Relaxed structures from a DFT study of interstitial S inside the layer in free-standing monolayer 2H-MoS2

They can include metastable forms and reference structures, such as a clean host or a free molecule. Learned potentials proposed many of the starting structures, and made any amorphous part.

A slab (Mo36S73, charge +2), relaxed in r2SCAN+rVV10:
109
Lattice="19.0338 0 0 -9.5169 16.4837 0 0 0 19" pbc="T T F"
S 3.213 1.83 7.944
S 6.36 1.835 7.936
S 9.504 1.835 7.936
S 12.65 1.83 7.944
S 0.092 1.883 7.937
S 15.771 1.884 7.937
S 1.606 4.613 7.944
S 4.772 4.585 7.94
S 7.932 4.583 7.936
S 11.092 4.585 7.94
S 14.257 4.614 7.944
S -1.585 4.75 7.867
S 3.184 7.336 7.936
S 6.35 7.323 7.935
S 9.514 7.323 7.935
S 12.679 7.336 7.936
S -3.185 7.376 7.937
S 0.016 7.376 7.937
S -4.753 10.075 7.934
S -1.585 10.086 7.934
S 1.583 10.075 7.934
S 4.756 10.058 7.936
S 7.932 10.059 7.94
S 11.108 10.058 7.936
S -6.307 12.783 7.937
S -3.159 12.813 7.934
S -0.011 12.813 7.934
S 3.137 12.783 7.937
S 6.324 12.786 7.944
S 9.539 12.786 7.944
S -7.781 15.482 7.868
S 4.611 15.482 7.867
S 7.933 15.462 7.936
S -4.707 15.555 7.937
S -1.585 15.563 7.934
S 1.537 15.555 7.937
Mo 6.369 0.002 9.497
Mo 9.495 0.002 9.497
S 17.449 0.916 9.501
Mo 4.785 2.75 9.497
Mo 11.079 2.75 9.497
Mo 1.656 2.786 9.5
Mo 7.932 2.755 9.496
Mo 14.208 2.786 9.5
Mo -1.585 3.09 9.501
Mo 3.189 5.514 9.497
Mo 6.353 5.498 9.496
Mo 9.511 5.498 9.496
Mo 12.675 5.514 9.497
Mo -3.174 5.56 9.499
Mo 0.004 5.56 9.499
Mo 4.767 8.237 9.496
Mo 7.932 8.233 9.496
Mo 11.097 8.237 9.496
Mo -4.771 8.26 9.497
Mo -1.585 8.271 9.498
Mo 1.601 8.26 9.497
Mo -6.334 10.968 9.497
Mo -3.168 10.99 9.497
Mo -0.002 10.99 9.497
Mo 3.164 10.968 9.497
Mo 6.336 10.965 9.497
Mo 9.528 10.966 9.497
Mo -7.874 13.7 9.499
Mo -4.731 13.721 9.498
Mo -1.585 13.733 9.497
Mo 1.561 13.721 9.497
Mo 4.704 13.7 9.498
Mo 7.932 13.657 9.499
Mo -9.218 16.312 9.501
Mo 6.05 16.312 9.501
Mo -6.285 16.453 9.499
Mo 3.115 16.453 9.499
S 3.216 1.831 11.054
S 6.361 1.836 11.058
S 9.503 1.836 11.058
S 12.648 1.83 11.053
S 0.093 1.885 11.065
S 15.77 1.884 11.065
S 1.608 4.615 11.054
S 4.773 4.586 11.053
S 7.932 4.584 11.056
S 11.091 4.586 11.053
S 14.256 4.615 11.053
S -1.585 4.752 11.132
S 3.185 7.337 11.058
S 6.351 7.323 11.056
S 9.513 7.323 11.056
S 12.678 7.337 11.058
S -3.186 7.377 11.059
S 0.016 7.378 11.059
S -4.753 10.075 11.06
S -1.585 10.087 11.06
S 1.583 10.075 11.06
S 4.756 10.057 11.057
S 7.932 10.058 11.053
S 11.108 10.057 11.058
S -6.306 12.781 11.059
S -3.159 12.813 11.06
S -0.011 12.813 11.06
S 3.136 12.782 11.058
S 6.324 12.784 11.053
S 9.539 12.784 11.053
S -7.779 15.481 11.133
S 4.61 15.481 11.131
S 7.932 15.46 11.064
S -4.705 15.554 11.059
S -1.585 15.563 11.06
S 1.535 15.554 11.059

A slab (Mo36S73, charge +2), relaxed in r2SCAN+rVV10:
109
Lattice="19.0338 0 0 -9.5169 16.4837 0 0 0 19" pbc="T T F"
S -7.653 15.408 7.653
S 6.362 1.838 7.935
S 9.53 1.838 7.943
S 12.72 1.828 7.95
S 0.008 2.056 7.915
S 4.78 4.577 7.948
S 7.948 4.578 7.941
S 11.118 4.571 7.943
S 14.294 4.555 7.95
S 1.607 4.677 7.934
S -1.587 4.8 7.867
S 3.192 7.347 7.938
S 6.363 7.317 7.939
S 9.527 7.313 7.941
S 12.691 7.313 7.943
S -3.188 7.38 7.938
S 0.015 7.409 7.933
S 4.751 10.047 7.939
S -4.751 10.067 7.938
S -1.589 10.092 7.935
S 1.576 10.08 7.933
S 7.943 10.057 7.948
S 11.107 10.056 7.936
S -6.291 12.766 7.946
S -3.149 12.808 7.929
S -0.017 12.814 7.935
S 3.109 12.767 7.933
S 6.27 12.755 7.934
S -4.684 15.55 7.946
S 4.567 15.459 7.867
S 7.741 15.45 7.916
S -1.577 15.566 7.937
S 1.532 15.556 7.938
S 16.014 1.744 8.02
S 3.152 1.849 7.968
S 9.492 12.831 7.968
Mo 6.383 0.012 9.5
Mo 9.502 0.002 9.5
Mo 17.857 0.68 9.5
Mo 4.778 2.737 9.5
Mo 11.123 2.742 9.5
Mo 14.319 2.723 9.501
Mo 7.944 2.751 9.5
Mo 1.624 2.884 9.5
Mo -1.527 3.139 9.5
Mo 3.196 5.529 9.5
Mo 6.365 5.493 9.5
Mo 9.532 5.486 9.5
Mo 12.705 5.481 9.501
Mo -3.18 5.563 9.501
Mo 0.01 5.608 9.5
Mo 4.775 8.233 9.5
Mo 7.943 8.226 9.5
Mo 11.107 8.23 9.5
Mo -4.767 8.255 9.501
Mo -1.588 8.283 9.5
Mo 1.601 8.275 9.5
Mo -3.168 10.993 9.5
Mo -0.007 10.994 9.5
Mo 3.152 10.961 9.5
Mo 6.327 10.953 9.5
Mo 9.536 10.979 9.5
Mo 12.699 10.951 9.5
Mo 7.832 13.636 9.5
Mo -7.832 13.726 9.5
Mo -4.709 13.709 9.5
Mo -1.586 13.732 9.5
Mo 1.55 13.719 9.5
Mo 4.666 13.672 9.5
S -8.603 15.956 9.499
Mo 6.035 16.238 9.5
Mo -6.286 16.405 9.5
Mo 3.109 16.457 9.501
S 16.014 1.744 10.981
S 3.152 1.849 11.032
S 9.492 12.831 11.032
S 6.362 1.838 11.064
S 9.53 1.838 11.058
S 12.72 1.828 11.051
S 0.008 2.055 11.085
S 4.779 4.577 11.052
S 7.948 4.578 11.06
S 11.118 4.571 11.058
S 14.294 4.555 11.051
S 1.607 4.677 11.066
S -1.587 4.8 11.134
S 3.192 7.347 11.062
S 6.362 7.317 11.061
S 9.527 7.313 11.06
S 12.691 7.313 11.058
S -3.188 7.38 11.063
S 0.015 7.409 11.067
S 4.751 10.047 11.062
S -4.751 10.067 11.063
S -1.589 10.092 11.066
S 1.576 10.08 11.068
S 7.943 10.057 11.052
S 11.107 10.056 11.065
S -6.291 12.767 11.054
S -3.149 12.808 11.071
S -0.017 12.814 11.066
S 3.109 12.767 11.068
S 6.271 12.754 11.067
S 4.567 15.459 11.134
S 7.741 15.45 11.085
S -4.684 15.55 11.054
S -1.577 15.566 11.063
S 1.532 15.556 11.063
S -7.651 15.408 11.347

A slab (Mo36S73), relaxed in r2SCAN+rVV10:
109
Lattice="19.0338 0 0 -9.5169 16.4837 0 0 0 19" pbc="T T F"
S 0.4 2.062 7.734
S 15.465 2.062 7.735
S 7.933 15.108 7.735
S -1.585 4.854 7.79
S -7.691 15.431 7.79
S 4.522 15.431 7.791
S 3.327 1.857 7.998
S 12.538 1.857 7.999
S 1.686 4.7 7.998
S 14.179 4.699 7.999
S -3.198 7.422 8.034
S 0.029 7.422 8.034
S -6.274 12.749 8.034
S 3.105 12.75 8.035
S 6.291 12.676 7.999
S 9.573 12.676 7.999
S -4.66 15.544 8.033
S 1.492 15.544 8.034
S 6.392 1.843 8.103
S 9.474 1.843 8.103
S 4.808 4.607 8.117
S 7.933 4.592 8.15
S 11.057 4.607 8.118
S 6.357 7.32 8.15
S 9.507 7.32 8.15
S 3.206 7.361 8.104
S 12.659 7.36 8.104
S 4.747 10.029 8.104
S 7.932 10.018 8.118
S 11.118 10.029 8.104
S -4.751 10.077 8.086
S -1.584 10.102 8.073
S 1.582 10.077 8.087
S -3.146 12.807 8.073
S -0.022 12.807 8.073
S -1.584 15.561 8.086
S 17.449 0.916 8.249
Mo -1.584 3.014 9.197
Mo -9.285 16.351 9.196
Mo 6.116 16.351 9.197
Mo 1.719 2.823 9.487
Mo 14.146 2.823 9.488
Mo -3.168 5.545 9.51
Mo -0.001 5.545 9.51
Mo 7.933 13.585 9.488
Mo -7.884 13.714 9.509
Mo 4.715 13.714 9.511
Mo -6.301 16.456 9.509
Mo 3.132 16.457 9.51
Mo 4.802 2.747 9.643
Mo 11.063 2.747 9.644
Mo 3.194 5.532 9.644
Mo 12.671 5.531 9.644
Mo -4.764 8.261 9.643
Mo -1.585 8.267 9.608
Mo 1.595 8.261 9.644
Mo -6.33 10.974 9.643
Mo -3.166 10.992 9.644
Mo -0.003 10.992 9.645
Mo 3.161 10.974 9.644
Mo 6.325 10.954 9.645
Mo 9.54 10.954 9.644
Mo -4.735 13.724 9.607
Mo -1.584 13.731 9.644
Mo 1.566 13.724 9.609
Mo -3.151 16.481 9.643
Mo -0.018 16.481 9.643
Mo 7.933 2.749 9.69
Mo 6.354 5.499 9.706
Mo 9.511 5.499 9.706
Mo 4.761 8.241 9.691
Mo 7.932 8.233 9.707
Mo 11.104 8.241 9.691
S -0.032 1.812 10.756
S 15.898 1.812 10.757
S 7.933 15.608 10.757
S -1.585 4.544 11.013
S -7.959 15.586 11.013
S 4.791 15.586 11.014
S 3.154 1.803 11.107
S 12.711 1.803 11.108
S 1.553 4.576 11.108
S 14.312 4.576 11.108
S -3.157 7.303 11.146
S -0.012 7.303 11.146
S -6.356 12.844 11.145
S 3.187 12.844 11.147
S 6.332 12.853 11.109
S 9.534 12.853 11.108
S -4.783 15.568 11.145
S 1.615 15.568 11.146
S 6.342 1.813 11.226
S 9.522 1.813 11.227
S 4.742 4.569 11.224
S 11.123 4.569 11.224
S 3.156 7.332 11.227
S 12.709 7.332 11.227
S -4.747 10.08 11.209
S -1.585 10.067 11.196
S 1.578 10.079 11.21
S 4.746 10.086 11.228
S 7.933 10.094 11.225
S 11.119 10.086 11.227
S -3.177 12.825 11.196
S 0.008 12.825 11.197
S -1.585 15.557 11.209
S 7.932 4.572 11.265
S 6.34 7.33 11.266
S 9.525 7.33 11.266

A slab (Mo36S73), relaxed in r2SCAN+rVV10:
109
Lattice="19.0338 0 0 -9.5169 16.4837 0 0 0 19" pbc="T T F"
S 0 2.221 7.805
S -7.593 15.372 7.805
S 7.594 15.373 7.805
S 3.214 1.855 8.028
S 15.821 1.855 8.028
S -1.622 4.676 8.03
S 1.622 4.676 8.03
S -6.277 12.74 8.03
S 6.278 12.74 8.03
S 9.517 12.772 8.028
S -4.655 15.549 8.03
S 4.656 15.549 8.03
S 6.372 1.834 8.062
S 9.517 1.831 8.077
S 12.662 1.834 8.062
S 4.776 4.6 8.062
S 7.937 4.582 8.076
S 11.097 4.582 8.076
S 14.259 4.6 8.062
S 6.345 7.325 8.077
S 9.517 7.318 8.076
S 12.689 7.325 8.077
S -3.178 7.354 8.069
S 0 7.362 8.064
S 3.178 7.354 8.069
S 7.921 10.047 8.062
S 11.114 10.047 8.062
S -4.737 10.054 8.069
S -1.579 10.077 8.075
S 1.58 10.077 8.075
S 4.737 10.054 8.069
S -3.14 12.802 8.064
S 0 12.812 8.075
S 3.141 12.802 8.064
S -1.559 15.558 8.069
S 1.559 15.558 8.069
Mo 0.001 0 8.23
Mo -1.616 2.826 9.548
Mo 1.616 2.826 9.548
Mo -7.877 13.67 9.547
Mo 7.877 13.67 9.548
Mo -6.26 16.469 9.548
Mo 6.261 16.469 9.548
Mo 7.937 2.75 9.63
Mo 11.097 2.75 9.631
Mo 4.774 2.755 9.602
Mo 14.26 2.755 9.602
Mo -3.184 5.529 9.618
Mo 0 5.526 9.599
Mo 3.185 5.529 9.618
Mo 6.351 5.497 9.631
Mo 9.517 5.494 9.635
Mo 12.684 5.497 9.631
Mo -4.757 8.242 9.636
Mo 4.757 8.242 9.636
Mo 7.931 8.234 9.631
Mo 11.103 8.234 9.631
Mo -1.587 8.253 9.632
Mo 1.587 8.253 9.632
Mo -6.32 10.96 9.618
Mo -3.162 10.982 9.632
Mo 0 10.988 9.637
Mo 3.163 10.982 9.632
Mo 6.321 10.96 9.618
Mo 9.517 10.971 9.602
Mo -4.731 13.72 9.598
Mo -1.575 13.731 9.632
Mo 1.576 13.731 9.632
Mo 4.731 13.72 9.599
Mo -3.136 16.476 9.618
Mo 0 16.481 9.636
Mo 3.136 16.476 9.618
S 0.001 0 10.314
S 3.162 1.825 11.102
S 15.872 1.825 11.102
S -1.598 4.604 11.148
S 1.599 4.604 11.148
S -6.328 12.796 11.148
S 6.329 12.796 11.148
S 9.517 12.832 11.102
S -4.73 15.565 11.148
S 4.73 15.565 11.148
S 6.345 1.833 11.174
S 9.517 1.834 11.191
S 12.69 1.833 11.174
S 0 2.014 11.191
S 4.76 4.577 11.174
S 7.932 4.578 11.19
S 11.103 4.578 11.19
S 14.274 4.577 11.174
S -3.172 7.335 11.192
S 0 7.329 11.181
S 3.173 7.335 11.192
S 6.348 7.324 11.191
S 9.517 7.325 11.19
S 12.687 7.324 11.191
S -4.75 10.067 11.192
S -1.583 10.074 11.195
S 1.584 10.074 11.195
S 4.75 10.067 11.192
S 7.933 10.072 11.174
S 11.102 10.072 11.174
S -3.169 12.818 11.181
S 0 12.817 11.195
S 3.17 12.818 11.181
S -7.772 15.476 11.191
S 7.773 15.476 11.191
S -1.577 15.563 11.192
S 1.578 15.563 11.192

A slab (Mo36S73, net moment 2 μB), relaxed in r2SCAN+rVV10:
109
Lattice="19.0338 0 0 -9.5169 16.4837 0 0 0 19" pbc="T T F"
S -7.605 15.388 7.623
S 6.356 1.845 7.94
S 9.533 1.843 7.943
S 12.727 1.829 7.948
S 0.025 2.06 7.927
S 7.945 4.584 7.943
S 11.121 4.576 7.943
S 14.303 4.559 7.948
S 1.609 4.715 7.913
S -1.578 4.811 7.871
S 6.358 7.326 7.943
S 9.526 7.323 7.943
S 12.694 7.319 7.942
S -3.183 7.388 7.935
S 0.014 7.426 7.93
S 3.188 7.366 7.937
S -4.744 10.069 7.934
S -1.586 10.1 7.932
S 1.571 10.09 7.931
S 4.739 10.053 7.937
S 7.935 10.073 7.95
S 11.104 10.069 7.94
S 6.246 12.745 7.913
S -6.27 12.764 7.944
S -3.135 12.808 7.927
S -0.015 12.82 7.932
S 3.1 12.771 7.93
S 7.753 15.445 7.926
S -4.665 15.544 7.944
S 4.568 15.458 7.871
S -1.568 15.57 7.934
S 1.535 15.559 7.936
S 16.021 1.748 8.021
S 3.152 1.823 7.979
S 4.768 4.587 7.95
S 9.522 12.855 7.978
Mo 6.395 0.009 9.498
Mo 9.508 0.005 9.498
Mo 17.877 0.676 9.496
Mo 4.771 2.749 9.499
Mo 11.129 2.746 9.497
Mo 14.33 2.724 9.496
Mo 7.946 2.756 9.498
Mo 1.628 2.951 9.498
Mo -1.517 3.138 9.496
Mo 6.359 5.499 9.499
Mo 9.533 5.493 9.498
Mo 12.71 5.486 9.497
Mo -3.172 5.576 9.497
Mo 0.013 5.634 9.498
Mo 3.189 5.556 9.499
Mo 4.766 8.246 9.499
Mo 7.941 8.239 9.499
Mo 11.111 8.236 9.498
Mo -4.761 8.259 9.498
Mo -1.586 8.295 9.498
Mo 1.597 8.29 9.499
Mo -6.32 10.954 9.498
Mo -3.161 10.994 9.498
Mo -0.008 11.002 9.499
Mo 3.143 10.968 9.499
Mo 6.307 10.956 9.499
Mo 9.529 10.99 9.498
Mo 7.783 13.612 9.497
Mo -7.795 13.734 9.498
Mo -4.688 13.704 9.498
Mo -1.578 13.736 9.499
Mo 1.547 13.722 9.499
Mo 4.651 13.668 9.498
S -8.592 15.957 9.495
Mo 6.048 16.24 9.496
Mo -6.268 16.38 9.498
Mo 3.109 16.456 9.497
S 16.021 1.748 10.971
S 3.151 1.822 11.018
S 12.728 1.829 11.045
S 4.768 4.587 11.048
S 14.304 4.559 11.045
S 7.936 10.073 11.048
S 9.522 12.855 11.017
S 6.356 1.845 11.057
S 9.533 1.843 11.053
S 0.024 2.059 11.066
S 7.946 4.584 11.055
S 11.122 4.576 11.052
S 1.608 4.714 11.083
S -1.579 4.809 11.123
S 6.358 7.326 11.056
S 9.527 7.323 11.054
S 12.695 7.318 11.053
S -3.183 7.387 11.06
S 0.013 7.425 11.067
S 3.187 7.366 11.062
S -4.744 10.069 11.062
S -1.586 10.099 11.065
S 1.571 10.09 11.068
S 4.739 10.053 11.062
S 11.104 10.069 11.056
S 6.247 12.747 11.083
S -6.27 12.764 11.052
S -3.136 12.808 11.07
S -0.015 12.82 11.065
S 3.1 12.772 11.067
S 7.754 15.446 11.066
S -4.665 15.544 11.052
S 4.57 15.459 11.123
S -1.568 15.57 11.063
S 1.536 15.56 11.061
S -7.599 15.385 11.377

A slab (Mo36S73, charge +1, net moment 1 μB), relaxed in r2SCAN+rVV10:
109
Lattice="19.0338 0 0 -9.5169 16.4837 0 0 0 19" pbc="T T F"
S 0.275 1.989 7.793
S 15.587 1.99 7.793
S 7.933 15.251 7.793
S -1.585 4.829 7.864
S -7.712 15.442 7.864
S 4.543 15.443 7.864
S 3.28 1.836 8.004
S 12.584 1.836 8.004
S 1.645 4.669 8.004
S 14.219 4.669 8.004
S -3.192 7.41 8.039
S 0.022 7.41 8.039
S 6.296 12.726 8.004
S 9.567 12.726 8.004
S -6.281 12.76 8.039
S 3.111 12.761 8.039
S -4.674 15.544 8.039
S 1.504 15.544 8.039
S 6.379 1.834 8.069
S 9.485 1.834 8.069
S 4.792 4.597 8.07
S 7.932 4.586 8.089
S 11.072 4.597 8.07
S 6.352 7.322 8.089
S 9.511 7.322 8.089
S 3.192 7.354 8.069
S 12.671 7.354 8.069
S 4.745 10.043 8.069
S 7.932 10.036 8.07
S 11.119 10.043 8.069
S -4.748 10.078 8.071
S -1.585 10.098 8.068
S 1.578 10.079 8.07
S -3.15 12.808 8.068
S -0.02 12.808 8.068
S -1.585 15.557 8.07
S 17.449 0.915 8.806
Mo -1.585 3.059 9.371
Mo -9.245 16.327 9.371
Mo 6.075 16.328 9.37
Mo 1.68 2.801 9.509
Mo 14.184 2.8 9.51
Mo -3.172 5.555 9.546
Mo 0.002 5.555 9.546
Mo 7.932 13.63 9.509
Mo -7.877 13.706 9.546
Mo 4.707 13.706 9.545
Mo -6.291 16.454 9.546
Mo 3.121 16.454 9.545
Mo 6.368 -0.001 9.627
Mo 9.496 -0.001 9.627
Mo 4.792 2.749 9.611
Mo 11.072 2.749 9.611
Mo 7.932 2.752 9.642
Mo 3.191 5.522 9.61
Mo 6.353 5.498 9.646
Mo 9.511 5.498 9.646
Mo 12.673 5.522 9.611
Mo 4.764 8.239 9.642
Mo 7.932 8.234 9.646
Mo 11.1 8.239 9.642
Mo -4.768 8.261 9.627
Mo -1.585 8.27 9.612
Mo 1.598 8.261 9.626
Mo -6.332 10.97 9.627
Mo -3.167 10.991 9.636
Mo -0.003 10.991 9.636
Mo 3.162 10.97 9.626
Mo 6.331 10.96 9.61
Mo 9.533 10.96 9.611
Mo -4.733 13.722 9.612
Mo -1.585 13.732 9.636
Mo 1.562 13.722 9.612
S 0.014 1.839 10.909
S 15.85 1.839 10.909
S 7.932 15.553 10.909
S 3.172 1.822 11.111
S 12.692 1.822 11.111
S -1.585 4.631 11.112
S 1.578 4.582 11.111
S 14.285 4.582 11.111
S 6.338 12.827 11.111
S 9.525 12.826 11.111
S -7.884 15.542 11.113
S 4.714 15.542 11.112
S 6.347 1.83 11.191
S 9.516 1.83 11.191
S 4.755 4.576 11.181
S 7.932 4.58 11.207
S 11.109 4.576 11.181
S -3.173 7.333 11.157
S 0.003 7.333 11.156
S 3.173 7.328 11.191
S 6.346 7.326 11.207
S 9.517 7.325 11.207
S 12.691 7.328 11.191
S -4.754 10.075 11.196
S -1.585 10.074 11.193
S 1.584 10.075 11.195
S 4.757 10.073 11.191
S 7.932 10.079 11.181
S 11.106 10.072 11.191
S -6.338 12.815 11.157
S -3.171 12.82 11.193
S 0.001 12.82 11.193
S 3.168 12.816 11.156
S -4.75 15.566 11.157
S -1.585 15.564 11.195
S 1.58 15.566 11.156

A slab (Mo36S73, charge +1, net moment 1 μB), relaxed in r2SCAN+rVV10:
109
Lattice="19.0338 0 0 -9.5169 16.4837 0 0 0 19" pbc="T T F"
S 0.014 2.182 7.805
S -7.619 15.402 7.805
S 7.607 15.379 7.767
S 6.368 1.839 8.039
S 9.514 1.834 8.047
S 12.659 1.839 8.025
S 3.214 1.854 8.019
S 15.818 1.864 7.986
S 4.777 4.594 8.039
S 7.936 4.581 8.049
S 11.095 4.582 8.044
S 14.257 4.601 8.027
S -1.618 4.658 8.004
S 1.622 4.656 8.009
S -3.178 7.348 8.036
S 3.18 7.343 8.042
S 6.346 7.322 8.047
S 9.517 7.316 8.045
S 12.687 7.325 8.043
S 0.002 7.352 8.034
S 7.923 10.043 8.026
S 11.113 10.046 8.028
S -4.741 10.056 8.036
S -1.581 10.076 8.042
S 1.582 10.074 8.041
S 4.743 10.053 8.036
S 6.289 12.743 7.989
S -6.291 12.753 8.005
S -3.148 12.808 8.035
S -0.001 12.815 8.041
S 3.145 12.804 8.026
S 9.525 12.767 7.988
S -4.674 15.559 8.01
S -1.566 15.565 8.042
S 1.561 15.564 8.035
S 4.664 15.558 7.989
Mo 9.482 16.464 8.348
Mo -1.614 2.804 9.523
Mo 1.61 2.813 9.539
Mo -7.893 13.684 9.525
Mo 7.896 13.681 9.501
Mo -6.275 16.469 9.541
Mo 6.28 16.482 9.501
Mo 6.373 -0.001 9.596
Mo 9.518 0.001 9.605
Mo 12.662 -0.001 9.581
Mo 4.778 2.758 9.588
Mo 7.937 2.751 9.606
Mo 11.097 2.752 9.599
Mo 14.257 2.756 9.566
Mo -3.185 5.521 9.585
Mo 0.002 5.516 9.573
Mo 3.186 5.518 9.595
Mo 6.352 5.497 9.606
Mo 9.517 5.494 9.606
Mo 12.682 5.497 9.598
Mo -4.759 8.241 9.602
Mo -1.587 8.249 9.599
Mo 1.588 8.249 9.6
Mo 4.76 8.241 9.605
Mo 7.932 8.233 9.6
Mo 11.102 8.234 9.598
Mo -6.327 10.963 9.586
Mo -3.166 10.983 9.599
Mo 0.001 10.989 9.602
Mo 3.167 10.984 9.596
Mo 6.331 10.965 9.582
Mo 9.516 10.969 9.567
Mo -4.738 13.726 9.574
Mo -1.578 13.733 9.601
Mo 1.58 13.734 9.596
Mo 4.74 13.725 9.557
S 0.033 0.015 10.52
S 3.171 1.83 11.096
S 12.69 1.834 11.141
S 15.863 1.827 11.072
S -1.601 4.599 11.12
S 1.598 4.604 11.132
S 14.272 4.575 11.141
S 0 7.327 11.149
S 7.934 10.072 11.142
S 11.099 10.071 11.141
S -6.333 12.796 11.121
S 3.177 12.823 11.141
S 6.338 12.809 11.108
S 9.514 12.824 11.073
S -4.729 15.565 11.133
S 4.746 15.568 11.108
S 6.35 1.835 11.156
S 9.52 1.834 11.163
S -0.003 2.056 11.229
S 4.765 4.581 11.156
S 7.935 4.58 11.165
S 11.103 4.579 11.161
S -3.174 7.332 11.157
S 3.175 7.335 11.162
S 6.349 7.327 11.163
S 9.518 7.325 11.161
S 12.686 7.324 11.159
S -4.753 10.067 11.158
S -1.584 10.074 11.16
S 1.587 10.076 11.16
S 4.756 10.072 11.156
S -3.17 12.818 11.15
S 0.003 12.819 11.16
S -7.733 15.451 11.233
S 7.768 15.473 11.178
S -1.576 15.564 11.162
S 1.585 15.565 11.156

A slab (Mo36S73, charge +1, net moment 1 μB), relaxed in r2SCAN+rVV10:
109
Lattice="19.0338 0 0 -9.5169 16.4837 0 0 0 19" pbc="T T F"
S -7.625 15.391 7.626
S 6.357 1.836 7.938
S 9.529 1.836 7.943
S 12.721 1.825 7.949
S 0.007 2.058 7.919
S 4.772 4.574 7.949
S 7.945 4.576 7.941
S 11.118 4.57 7.943
S 14.297 4.554 7.949
S 1.606 4.679 7.931
S -1.586 4.805 7.87
S 3.19 7.348 7.937
S 6.36 7.317 7.94
S 9.526 7.315 7.941
S 12.692 7.313 7.943
S -3.187 7.382 7.936
S 0.015 7.412 7.931
S 4.748 10.047 7.937
S -4.748 10.066 7.934
S -1.587 10.091 7.933
S 1.575 10.08 7.931
S 7.942 10.063 7.949
S 11.105 10.06 7.938
S -6.282 12.763 7.947
S -3.143 12.803 7.928
S -0.016 12.812 7.933
S 3.105 12.764 7.931
S 6.267 12.753 7.931
S 7.737 15.448 7.919
S -4.677 15.542 7.947
S 4.562 15.454 7.87
S -1.574 15.563 7.934
S 1.531 15.552 7.936
S 16.013 1.744 8.021
S 3.15 1.829 7.968
S 9.507 12.841 7.968
Mo 6.388 0.004 9.499
Mo 9.502 -0.002 9.499
Mo 17.861 0.677 9.499
Mo 4.771 2.735 9.499
Mo 7.944 2.749 9.499
Mo 11.124 2.74 9.499
Mo 14.323 2.72 9.498
Mo 1.617 2.888 9.499
Mo -1.527 3.135 9.499
Mo 3.192 5.532 9.499
Mo 6.361 5.49 9.499
Mo 9.531 5.486 9.499
Mo 12.706 5.48 9.499
Mo -3.179 5.569 9.498
Mo 0.009 5.617 9.499
Mo 4.772 8.234 9.499
Mo 7.943 8.229 9.499
Mo 11.108 8.23 9.499
Mo -4.765 8.256 9.499
Mo -1.586 8.285 9.499
Mo 1.6 8.277 9.499
Mo 12.707 10.949 9.499
Mo -3.165 10.989 9.499
Mo -0.007 10.993 9.499
Mo 3.149 10.96 9.499
Mo 6.322 10.953 9.499
Mo 9.534 10.984 9.499
Mo 7.824 13.639 9.499
Mo -7.818 13.732 9.499
Mo -4.699 13.702 9.499
Mo -1.582 13.73 9.499
Mo 1.549 13.715 9.499
Mo 4.657 13.667 9.499
S -8.597 15.952 9.499
Mo 6.038 16.238 9.499
Mo -6.284 16.388 9.499
Mo 3.104 16.452 9.498
S 16.013 1.744 10.976
S 3.15 1.829 11.03
S 12.721 1.825 11.048
S 4.772 4.574 11.049
S 14.297 4.554 11.048
S 7.942 10.063 11.049
S 9.507 12.841 11.03
S 6.357 1.836 11.059
S 9.53 1.836 11.055
S 0.007 2.059 11.079
S 7.945 4.576 11.057
S 11.118 4.57 11.054
S 1.606 4.68 11.067
S -1.586 4.805 11.127
S 3.19 7.348 11.06
S 6.36 7.317 11.057
S 9.526 7.314 11.057
S 12.692 7.313 11.055
S -3.187 7.382 11.061
S 0.015 7.412 11.067
S 4.748 10.047 11.06
S -4.748 10.066 11.063
S -1.587 10.091 11.065
S 1.575 10.08 11.066
S 11.106 10.06 11.059
S -6.282 12.763 11.051
S -3.142 12.803 11.07
S -0.016 12.812 11.065
S 3.105 12.764 11.067
S 6.267 12.753 11.067
S 7.737 15.448 11.079
S -4.677 15.542 11.051
S 4.562 15.454 11.127
S -1.574 15.563 11.063
S 1.531 15.552 11.061
S -7.622 15.389 11.374
